Relaxed structures: R-3m HgIn(11-20) on F-43m BAs(110)

3 cells of HgIn(11-20) on 5 of BAs(110), with [2-201] along [1-1-2]; the film is strained by +2.6% and −4.6% in the plane and +1.5% along its normal. The learned potential PET-MAD placed the film on the substrate, for up to three pairs of terminations. DFT then relaxed up to 6 Å on each side of the interface, with the rest of the substrate held and the rest of the film rigid, and the same atoms of each slab alone.

The interface (70 As, 70 B, 21 Hg and 21 In atoms), relaxed in r2SCAN+rVV10:
182
Lattice="3.3803 4.7805 0 -10.1409 9.5609 0 0 0 50.4" pbc="T T F"
As -0.004 1.116 7.49
As -3.384 5.897 7.49
As -0.003 5.897 7.49
As -6.764 10.677 7.49
As -3.384 10.677 7.49
B -1.693 2.119 8.017
B -5.073 6.899 8.017
B -1.693 6.899 8.017
B -8.454 11.68 8.017
B -5.073 11.68 8.017
As -1.69 3.611 9.332
As 1.69 3.611 9.332
B -3.381 4.776 9.316
B -0.001 4.776 9.316
As -8.451 8.392 9.332
As -5.071 8.392 9.332
As -1.69 8.392 9.332
B -6.762 9.556 9.316
B -3.381 9.556 9.316
B -6.762 14.337 9.316
As 0.003 1.188 11.018
B -1.688 2.383 11.035
As -3.378 5.969 11.018
As 0.003 5.969 11.018
B -5.068 7.164 11.035
B -1.688 7.164 11.035
As -6.758 10.749 11.018
As -3.378 10.749 11.018
B -8.448 11.944 11.035
B -5.068 11.944 11.035
B 0 0 12.71
As -1.69 3.585 12.71
As 1.69 3.585 12.71
B -3.38 4.78 12.71
B 0 4.78 12.71
As -8.451 8.366 12.71
As -5.07 8.366 12.71
As -1.69 8.366 12.71
B -6.761 9.561 12.71
B -3.38 9.561 12.71
As 0 1.195 14.4
B -1.69 2.39 14.4
B 1.69 2.39 14.4
As -3.38 5.976 14.4
As 0 5.976 14.4
B -5.07 7.171 14.4
B -1.69 7.171 14.4
As -6.761 10.756 14.4
As -3.38 10.756 14.4
B -5.07 11.951 14.4
B 0 0 16.09
As -1.69 3.585 16.09
As 1.69 3.585 16.09
B -3.38 4.78 16.09
B 0 4.78 16.09
As -8.451 8.366 16.09
As -5.07 8.366 16.09
As -1.69 8.366 16.09
B -6.761 9.561 16.09
B -3.38 9.561 16.09
As 0 1.195 17.78
B -1.69 2.39 17.78
B 1.69 2.39 17.78
As -3.38 5.976 17.78
As 0 5.976 17.78
B -5.07 7.171 17.78
B -1.69 7.171 17.78
As -6.761 10.756 17.78
As -3.38 10.756 17.78
B -5.07 11.951 17.78
B 0 0 19.471
As -1.69 3.585 19.471
As 1.69 3.585 19.471
B -3.38 4.78 19.471
B 0 4.78 19.471
As -8.451 8.366 19.471
As -5.07 8.366 19.471
As -1.69 8.366 19.471
B -6.761 9.561 19.471
B -3.38 9.561 19.471
As 0 1.195 21.161
B -1.69 2.39 21.161
B 1.69 2.39 21.161
As -3.38 5.976 21.161
As 0 5.976 21.161
B -5.07 7.171 21.161
B -1.69 7.171 21.161
As -6.761 10.756 21.161
As -3.38 10.756 21.161
B -5.07 11.951 21.161
B 0 0 22.851
As -1.69 3.585 22.851
As 1.69 3.585 22.851
B -3.38 4.78 22.851
B 0 4.78 22.851
As -8.451 8.366 22.851
As -5.07 8.366 22.851
As -1.69 8.366 22.851
B -6.761 9.561 22.851
B -3.38 9.561 22.851
As 0 1.195 24.541
B -1.69 2.39 24.541
B 1.69 2.39 24.541
As -3.38 5.976 24.541
As 0 5.976 24.541
B -5.07 7.171 24.541
B -1.69 7.171 24.541
As -6.761 10.756 24.541
As -3.38 10.756 24.541
B -5.07 11.951 24.541
As -1.689 3.58 26.24
As 1.683 3.585 26.243
B -3.379 4.775 26.23
B -0.006 4.778 26.227
B 3.377 4.773 26.231
As -8.451 8.371 26.223
As -5.074 8.361 26.227
As -1.692 8.365 26.237
B -3.383 9.545 26.21
B -6.761 9.557 26.221
As 0.004 1.175 27.938
B -1.684 2.379 27.933
As -3.386 5.97 27.924
As -0.017 5.992 27.917
B -5.075 7.151 27.904
B -1.705 7.192 27.942
As -3.389 10.74 27.887
As -6.755 10.769 27.905
B -8.456 11.927 27.924
B -5.064 11.946 27.886
B 0.005 4.729 29.54
B -6.756 9.502 29.502
As 1.684 3.554 29.643
B -3.372 4.761 29.604
As -8.409 8.315 29.624
As -5.084 8.332 29.626
B -3.406 9.537 29.565
B -6.748 14.243 29.572
As -1.705 3.567 29.653
As -1.72 8.375 29.694
Hg 0.306 6.261 31.226
In -6.844 6.483 31.158
In -2.962 6.289 31.33
Hg -6.713 10.686 31.409
Hg 0.102 1.148 31.466
In 1.29 3.64 32.531
Hg -2.267 3.349 33.263
In -4.879 7.314 33.321
Hg -5.977 12.666 33.283
Hg -3.455 9.761 33.677
In -0.947 5.922 33.832
In -8.539 10.532 34.221
Hg 1.892 5.263 35.224
Hg -7.086 8.023 35.209
In -4.294 4.568 35.278
In -0.108 3.113 35.526
Hg -2.845 7.117 35.629
In -5.705 10.613 35.588
Hg -2.307 3.562 37.351
In -0.617 5.953 37.351
In -5.124 7.546 37.351
In -9.631 9.14 37.351
Hg -3.434 9.936 37.351
Hg -7.941 11.53 37.351
In -0.051 2.767 39.154
In -4.558 4.361 39.154
Hg 1.639 5.158 39.152
Hg -2.868 6.752 39.152
Hg -7.375 8.345 39.152
In -5.684 10.735 39.154
Hg -2.298 3.572 40.996
In -0.611 5.966 40.952
In -5.118 7.559 40.952
In -9.625 9.153 40.952
Hg -3.425 9.946 40.996
Hg -7.932 11.54 40.996
In -0.043 2.78 42.695
In -4.55 4.373 42.695
In -5.677 10.747 42.695
Hg 1.643 5.175 42.938
Hg -2.865 6.768 42.938
Hg -7.372 8.361 42.938

The strained slab of R-3m HgIn(11-20) alone (21 Hg and 21 In atoms), relaxed in r2SCAN+rVV10:
42
Lattice="3.3803 4.7805 0 -10.1409 9.5609 0 0 0 25.6" pbc="T T F"
Hg 1.565 5.005 7.233
Hg -2.942 6.599 7.233
Hg -7.449 8.192 7.233
In -0.123 2.614 7.428
In -1.25 8.988 7.428
In -5.757 10.581 7.428
Hg -2.381 3.402 9.14
Hg -3.507 9.776 9.14
Hg -8.014 11.37 9.14
In -0.692 5.793 9.178
In -5.199 7.387 9.178
In -6.326 13.761 9.178
Hg 1.561 4.995 10.941
Hg -2.946 6.588 10.941
Hg -7.453 8.181 10.941
In -0.128 2.604 10.978
In -1.255 8.978 10.977
In -5.762 10.572 10.977
Hg -2.387 3.391 12.806
In -0.697 5.781 12.806
In -5.204 7.375 12.806
Hg -3.514 9.765 12.806
Hg -8.021 11.358 12.806
In -6.33 13.749 12.806
In -0.13 2.596 14.609
Hg 1.559 4.987 14.607
Hg -2.948 6.58 14.607
Hg -7.455 8.174 14.607
In -1.257 8.97 14.609
In -5.764 10.563 14.609
In -0.691 5.794 16.406
In -5.198 7.388 16.406
In -6.325 13.762 16.406
Hg -2.378 3.401 16.451
Hg -3.505 9.775 16.451
Hg -8.012 11.368 16.451
In -0.123 2.608 18.15
In -1.249 8.982 18.15
In -5.756 10.576 18.15
Hg 1.563 5.003 18.393
Hg -2.944 6.597 18.393
Hg -7.451 8.19 18.393
